Relaxed structures: Immm Nb3B4(001) on Cmcm TaB(010)

1 cell of Nb3B4(001) on 1 of TaB(010), with [100] along [001]; the film is strained by +0.3% and −0.8% in the plane and +0.2% along its normal. The learned potential PET-MAD placed the film on the substrate, for up to three pairs of terminations. DFT then relaxed up to 6 Å on each side of the interface, with the rest of the substrate held and the rest of the film rigid, and the same atoms of each slab alone.

The interface (14 B, 6 Nb and 6 Ta atoms), relaxed in r2SCAN+rVV10:
26
Lattice="3.1503 0 0 0 3.2729 0 0 0 38.4" pbc="T T F"
Ta 0.785 3.272 6.66
B 2.361 1.633 7.417
B 0.786 1.635 8.395
Ta 2.364 3.271 9.154
Ta 0.788 1.637 10.96
B 2.363 0 11.688
B 0.788 0 12.733
Ta 2.363 1.637 13.467
Ta 0.788 0.001 15.284
B 2.364 1.637 16.007
B 0.789 1.637 17.061
Ta 2.364 0.001 17.802
Nb 0.789 1.638 19.62
B 2.364 0.002 20.362
B 0.789 0.002 21.316
Nb 2.365 1.638 22.219
B 0.789 0.002 23.131
B 2.365 0.002 24.079
Nb 0.789 1.638 24.833
Nb 2.365 0.002 26.664
B 0.788 1.639 27.399
B 2.361 1.638 28.354
Nb 0.786 0.001 29.254
B 2.362 1.637 30.158
B 0.787 1.635 31.101
Nb 2.363 0.001 31.809

The strained slab of Immm Nb3B4(001) alone (8 B and 6 Nb atoms), relaxed in r2SCAN+rVV10:
14
Lattice="3.1503 0 0 0 3.2729 0 0 0 25.6" pbc="T T F"
Nb 0.795 1.642 6.705
B 2.37 0.005 7.416
B 0.795 0.006 8.321
Nb 2.37 1.642 9.264
B 0.795 0.006 10.174
B 2.37 0.006 11.128
Nb 0.795 1.642 11.884
Nb 2.37 0.006 13.715
B 0.793 1.643 14.45
B 2.367 1.641 15.405
Nb 0.792 0.005 16.305
B 2.367 1.641 17.209
B 0.793 1.638 18.152
Nb 2.368 0.005 18.86
